Relaxed surfaces of BiSI (P-3m1)

Miller indices refer to the conventional cell with roughly a = 4.2 Å, c = 13.1 Å. A slab's termination, or an adsorbate's site, needn't be the most stable one. Unless it was free, the lattice is the bulk crystal's, which may come from another functional.

A (0001) slab (2 Bi, 2 I and 2 S atoms), relaxed in r2SCAN+rVV10:
6
Lattice="4.1442 0 0 -2.0721 3.589 0 0 0 24.8672" pbc="T T F"
S 0 2.393 7.229
Bi 0 0 8.566
I 2.072 1.196 10.74
I 0 2.393 14.127
Bi 0 0 16.302
S 2.072 1.196 17.638

A (01-11) slab (10 Bi, 10 I and 10 S atoms), relaxed in r2SCAN+rVV10 with the first 12 atoms held:
30
Lattice="4.1442 0 0 -2.0721 13.623 0 0 0 30.3469" pbc="T T F"
I 2.072 10.179 12.419
S 2.072 0.257 12.648
Bi 0 4.498 12.73
S 2.072 3.525 14.236
Bi 2.072 12.907 14.154
I 0 7.226 14.466
I 0 11.124 15.881
S 0 1.202 16.111
Bi 2.072 5.444 16.192
Bi 2.072 0.229 17.617
S 0 4.471 17.698
I 2.072 8.172 17.928
S 2.072 1.382 7.288
I 0 4.897 7.271
Bi 2.072 13.297 7.284
I 0 10.738 7.677
Bi 2.072 3.562 9.178
S 2.072 13.423 9.819
Bi 0 11.957 10.732
S 0 2.715 10.838
I 2.072 6.233 10.859
S 2.072 2.012 19.509
I 2.072 12.118 19.488
Bi 0 6.394 19.614
S 2.072 4.928 20.528
Bi 0 1.165 21.169
I 0 7.613 22.67
S 0 3.346 23.059
Bi 2.072 5.053 23.062
I 0 13.454 23.076

A (10-10) slab (10 Bi, 10 I and 10 S atoms), relaxed in r2SCAN+rVV10 with the first 16 atoms held:
30
Lattice="4.1442 0 0 0 13.1418 0 0 0 32.4049" pbc="T T F"
S 0 1.367 12.015
I 0 8.265 12.015
I 2.072 4.877 13.212
S 2.072 11.774 13.212
Bi 0 2.703 14.408
Bi 0 10.439 14.408
S 2.072 1.367 15.604
I 2.072 8.265 15.604
I 0 4.877 16.801
S 0 11.774 16.801
Bi 2.072 2.703 17.997
Bi 2.072 10.439 17.997
S 0 1.367 19.193
I 0 8.265 19.193
I 2.072 4.877 20.39
S 2.072 11.774 20.39
I 2.072 10.137 7.534
Bi 0 12.683 7.889
S 2.072 1.184 8.389
I 0 4.602 9.33
S 0 12.037 10.336
Bi 2.072 2.735 10.763
Bi 2.072 10.404 10.856
Bi 0 2.737 21.549
Bi 0 10.407 21.642
S 2.072 1.105 22.069
I 2.072 8.54 23.075
S 0 11.957 24.016
Bi 2.072 0.459 24.516
I 0 3.005 24.871
